Relaxed structures from a DFT study of Si on C's site next to a vacancy of C in SiC (P63mc); 4H polytype

They can include metastable forms, forms that only their symmetry keeps from distorting, and reference structures, such as a clean host or a free molecule. Many lattices were held, and may come from another functional. Learned potentials proposed many of the starting structures, and made any amorphous part.

A supercell with the defect (46 C and 49 Si atoms, charge +2), relaxed in r2SCAN:
95
Lattice="9.2337 5.3311 0 -9.2337 5.3311 0 0 5.3311 10.0772" pbc="T T T"
Si -6.177 5.319 0.004
Si 3.087 5.335 0.001
C -1.554 2.679 1.879
C 1.524 2.663 1.883
C -6.19 5.339 1.892
C 0.051 5.28 1.876
C 3.105 5.339 1.892
C 6.116 5.389 1.892
Si -1.625 7.859 1.876
C -4.69 7.964 1.884
C 1.606 7.999 1.889
C 4.659 8.075 1.885
C -0.001 10.678 1.89
Si 0.017 1.783 2.528
Si 1.591 4.408 2.529
Si 4.627 4.43 2.532
Si -6.217 7.105 2.522
Si 3.128 7.13 2.527
Si 6.137 7.144 2.53
Si 1.521 9.762 2.536
Si -1.339 4.347 2.603
Si -4.685 4.491 2.584
Si -3.392 6.799 2.609
Si 0.211 7.001 2.612
Si -1.576 9.939 2.598
C -1.535 4.448 4.423
C 1.546 4.432 4.416
C -6.168 7.098 4.412
C 3.089 7.103 4.414
C 6.151 7.111 4.417
C -4.614 9.756 4.418
C 1.538 9.764 4.422
C 4.604 9.767 4.448
C -0.002 12.439 4.413
C -3.118 7.062 4.46
C 0.046 7.086 4.471
C -1.544 9.8 4.465
Si 3.083 5.326 5.036
Si -7.694 7.99 5.042
Si -1.536 7.986 5.009
Si 4.61 7.985 5.046
Si 7.69 7.977 5.041
Si -3.093 10.663 5.043
Si 0.011 10.662 5.047
Si -3.095 5.317 5.084
Si 0.03 5.334 5.071
Si -4.642 7.987 5.053
Si 1.563 7.996 5.069
Si 3.062 10.664 5.057
C 0.001 5.33 6.933
C -4.627 7.993 6.934
C -1.539 7.987 6.91
C 1.548 7.997 6.943
C 4.605 7.992 6.921
C -6.163 10.659 6.926
C -3.095 10.659 6.926
C 0.02 10.656 6.919
C 3.079 10.662 6.937
C 6.157 10.659 6.939
C -1.541 13.331 6.921
C 1.547 13.321 6.918
Si -3.079 8.864 7.51
Si 0.003 8.879 7.546
Si 6.128 8.892 7.528
Si -1.523 11.531 7.474
Si -4.641 11.557 7.524
Si 0.025 14.224 7.526
Si -1.538 6.215 7.558
Si 1.538 6.222 7.563
Si -6.161 8.886 7.559
Si 3.074 8.891 7.567
Si 1.545 11.553 7.561
Si 4.612 11.552 7.566
C -3.073 8.874 9.447
C 0.003 8.88 9.442
C 6.115 8.908 9.396
C -1.514 11.517 9.367
C 0.031 14.233 9.401
C -1.541 6.225 9.454
C 1.538 6.221 9.457
C -6.158 8.889 9.453
C 3.077 8.889 9.459
C -4.632 11.553 9.458
C 1.542 11.552 9.456
C 4.616 11.568 9.46
Si -3.07 10.665 9.725
Si -1.543 13.341 9.806
Si -0.004 5.331 10.07
Si -4.627 8.01 10.074
Si -1.521 7.996 10.061
Si 1.542 7.995 10.07
Si 4.611 8.007 10.073
Si 0.022 10.646 10.052
Si 6.151 10.674 10.072
Si 1.541 13.324 10.073

A supercell with the defect (46 C and 49 Si atoms, charge +2), relaxed in HSE06:
95
Lattice="9.2337 5.3311 0 -9.2337 5.3311 0 0 5.3311 10.0772" pbc="T T T"
Si -6.178 5.319 0.004
Si 3.087 5.336 0.002
C -1.555 2.68 1.88
C 1.523 2.663 1.882
C -6.191 5.339 1.892
C 0.052 5.279 1.876
C 3.107 5.34 1.893
C 6.115 5.39 1.893
Si -1.627 7.854 1.877
C -4.69 7.964 1.885
C 1.608 7.999 1.889
C 4.661 8.079 1.886
C -0.003 10.677 1.89
Si 0.017 1.78 2.527
Si 1.594 4.408 2.528
Si 4.627 4.428 2.532
Si -6.217 7.105 2.521
Si 3.13 7.131 2.527
Si 6.136 7.144 2.531
Si 1.521 9.762 2.536
Si -1.319 4.336 2.613
Si -4.685 4.494 2.584
Si -3.398 6.792 2.61
Si 0.214 7 2.613
Si -1.579 9.938 2.599
C -1.535 4.448 4.425
C 1.546 4.432 4.415
C -6.168 7.097 4.411
C 3.089 7.102 4.414
C 6.151 7.112 4.419
C -4.614 9.756 4.419
C 1.538 9.763 4.421
C 4.604 9.767 4.448
C -0.002 12.439 4.413
C -3.118 7.062 4.458
C 0.046 7.086 4.472
C -1.545 9.8 4.468
Si 3.083 5.326 5.035
Si -7.693 7.989 5.041
Si -1.537 7.985 5.007
Si 4.609 7.987 5.045
Si 7.69 7.977 5.043
Si -3.094 10.663 5.045
Si 0.011 10.661 5.046
Si -3.097 5.318 5.084
Si 0.031 5.334 5.072
Si -4.642 7.986 5.052
Si 1.564 7.996 5.069
Si 3.062 10.664 5.057
C 0.001 5.33 6.934
C -4.628 7.993 6.935
C -1.538 7.986 6.909
C 1.548 7.997 6.944
C 4.604 7.994 6.921
C -6.164 10.659 6.925
C -3.096 10.659 6.931
C 0.021 10.655 6.918
C 3.079 10.662 6.938
C 6.157 10.66 6.94
C -1.54 13.332 6.923
C 1.548 13.321 6.918
Si -3.079 8.861 7.509
Si 0.003 8.879 7.545
Si 6.128 8.893 7.528
Si -1.52 11.533 7.472
Si -4.645 11.56 7.523
Si 0.026 14.224 7.526
Si -1.538 6.216 7.558
Si 1.538 6.223 7.564
Si -6.161 8.886 7.559
Si 3.074 8.892 7.568
Si 1.546 11.553 7.561
Si 4.612 11.552 7.566
C -3.073 8.874 9.446
C 0.003 8.881 9.442
C 6.115 8.908 9.396
C -1.513 11.518 9.366
C 0.032 14.233 9.4
C -1.541 6.225 9.455
C 1.538 6.221 9.457
C -6.158 8.889 9.453
C 3.078 8.89 9.46
C -4.634 11.554 9.456
C 1.542 11.552 9.457
C 4.617 11.568 9.46
Si -3.073 10.666 9.693
Si -1.543 13.342 9.804
Si -0.004 5.331 10.07
Si -4.627 8.01 10.074
Si -1.52 7.997 10.06
Si 1.542 7.995 10.069
Si 4.611 8.008 10.074
Si 0.022 10.646 10.051
Si 6.151 10.674 10.073
Si 1.541 13.324 10.073

A supercell with the defect (46 C and 49 Si atoms, charge +2), relaxed in PBEsol:
95
Lattice="9.2337 5.3311 0 -9.2337 5.3311 0 0 5.3311 10.0772" pbc="T T T"
Si -6.177 5.319 0.003
Si 3.088 5.335 0.001
C -1.556 2.678 1.878
C 1.524 2.665 1.881
C -6.19 5.339 1.892
C 0.049 5.283 1.873
C 3.107 5.339 1.893
C 6.115 5.387 1.89
Si -1.633 7.854 1.879
C -4.683 7.962 1.882
C 1.607 8.002 1.887
C 4.659 8.074 1.883
C -0.001 10.679 1.889
Si 0.013 1.788 2.527
Si 1.588 4.41 2.529
Si 4.629 4.426 2.531
Si -6.216 7.104 2.521
Si 3.13 7.129 2.527
Si 6.137 7.142 2.53
Si 1.521 9.763 2.537
Si -1.361 4.361 2.59
Si -4.684 4.488 2.582
Si -3.402 6.766 2.601
Si 0.218 6.999 2.615
Si -1.575 9.943 2.6
C -1.538 4.45 4.42
C 1.545 4.433 4.415
C -6.166 7.097 4.41
C 3.088 7.102 4.413
C 6.151 7.11 4.416
C -4.614 9.756 4.417
C 1.539 9.764 4.421
C 4.606 9.766 4.448
C -0.002 12.44 4.412
C -3.113 7.061 4.451
C 0.047 7.087 4.473
C -1.543 9.8 4.468
Si 3.083 5.326 5.035
Si -7.693 7.99 5.04
Si -4.64 7.987 5.049
Si -1.535 7.985 5.004
Si 4.611 7.984 5.046
Si 7.689 7.979 5.039
Si -3.094 10.664 5.044
Si 0.012 10.664 5.047
Si -3.094 5.317 5.086
Si 0.027 5.332 5.068
Si 1.565 7.997 5.071
Si 3.063 10.664 5.056
C 0 5.33 6.932
C -4.625 7.993 6.933
C -1.539 7.986 6.907
C 1.549 7.997 6.945
C 4.605 7.99 6.923
C -6.163 10.659 6.927
C -3.096 10.659 6.927
C 0.021 10.656 6.921
C 3.081 10.661 6.936
C 6.157 10.661 6.941
C -1.541 13.332 6.923
C 1.549 13.32 6.917
Si -3.078 8.867 7.514
Si 0.002 8.879 7.545
Si 6.128 8.892 7.526
Si -1.526 11.53 7.476
Si -4.638 11.555 7.531
Si 0.026 14.223 7.525
Si -1.538 6.217 7.558
Si 1.538 6.222 7.562
Si -6.16 8.886 7.558
Si 3.076 8.891 7.568
Si 1.547 11.552 7.561
Si 4.613 11.552 7.565
C -3.072 8.872 9.449
C 0.003 8.881 9.441
C 6.114 8.909 9.395
C -1.512 11.518 9.372
C 0.035 14.234 9.402
C -1.54 6.223 9.454
C 1.538 6.221 9.457
C -6.158 8.888 9.451
C 3.078 8.89 9.459
C -4.631 11.552 9.464
C 1.545 11.552 9.456
C 4.617 11.566 9.459
Si -3.067 10.664 9.76
Si -1.542 13.343 9.799
Si -0.003 5.331 10.07
Si -4.626 8.008 10.072
Si -1.521 7.994 10.06
Si 1.542 7.996 10.068
Si 4.612 8.007 10.073
Si 0.024 10.648 10.051
Si 6.152 10.672 10.071
Si 1.542 13.324 10.072

A supercell with the defect (46 C and 49 Si atoms, charge +2), relaxed in RPBE:
95
Lattice="9.2337 5.3311 0 -9.2337 5.3311 0 0 5.3311 10.0772" pbc="T T T"
Si -6.177 5.318 0.003
Si 3.088 5.335 0.001
C -1.558 2.68 1.877
C 1.524 2.664 1.881
C -6.189 5.338 1.891
C 0.048 5.283 1.872
C 3.107 5.338 1.893
C 6.115 5.387 1.89
Si -1.638 7.85 1.882
C -4.681 7.96 1.882
C 1.606 8.002 1.887
C 4.66 8.077 1.884
C -0.002 10.678 1.889
Si 0.012 1.789 2.527
Si 1.587 4.41 2.529
Si 4.631 4.425 2.532
Si -6.214 7.104 2.521
Si 3.13 7.13 2.527
Si 6.137 7.142 2.53
Si 1.521 9.763 2.537
Si -1.366 4.366 2.588
Si -4.679 4.492 2.582
Si -3.4 6.753 2.596
Si 0.214 7 2.613
Si -1.577 9.939 2.599
C 1.545 4.433 4.415
C -1.54 4.451 4.419
C -6.166 7.097 4.41
C -3.112 7.06 4.449
C 3.089 7.102 4.413
C 6.151 7.11 4.416
C -4.614 9.755 4.417
C 1.538 9.764 4.421
C 4.606 9.766 4.448
C -0.002 12.44 4.412
C 0.047 7.088 4.472
C -1.543 9.8 4.467
Si 3.083 5.326 5.035
Si -7.694 7.99 5.04
Si -4.639 7.986 5.048
Si -1.535 7.985 5.002
Si 4.611 7.984 5.046
Si 7.689 7.98 5.039
Si -3.094 10.663 5.044
Si 0.011 10.664 5.047
Si -3.095 5.317 5.086
Si 0.027 5.332 5.067
Si 1.565 7.997 5.07
Si 3.063 10.664 5.056
C 0 5.329 6.932
C -4.624 7.993 6.933
C -1.539 7.987 6.907
C 1.549 7.997 6.945
C 4.605 7.99 6.923
C -6.162 10.659 6.927
C -3.096 10.659 6.928
C 0.021 10.656 6.921
C 3.081 10.661 6.937
C 6.157 10.661 6.941
C -1.541 13.332 6.923
C 1.548 13.32 6.917
Si -3.078 8.867 7.515
Si 0.002 8.879 7.545
Si 6.129 8.892 7.527
Si -1.525 11.531 7.477
Si -4.638 11.555 7.531
Si 0.025 14.223 7.526
Si -1.538 6.217 7.558
Si 1.538 6.222 7.562
Si -6.16 8.885 7.558
Si 3.076 8.891 7.568
Si 1.547 11.552 7.561
Si 4.613 11.552 7.566
C 0.003 8.881 9.441
C 6.114 8.909 9.396
C -1.511 11.518 9.373
C 0.034 14.234 9.403
C -1.54 6.224 9.454
C 1.538 6.221 9.456
C -6.158 8.888 9.451
C -3.072 8.873 9.451
C 3.078 8.89 9.459
C -4.631 11.552 9.465
C 1.545 11.552 9.456
C 4.617 11.567 9.46
Si -3.066 10.665 9.761
Si -1.542 13.343 9.804
Si -0.003 5.332 10.07
Si -4.626 8.009 10.073
Si -1.521 7.995 10.06
Si 1.542 7.995 10.068
Si 4.613 8.007 10.073
Si 0.024 10.648 10.051
Si 6.152 10.673 10.071
Si 1.542 13.324 10.072
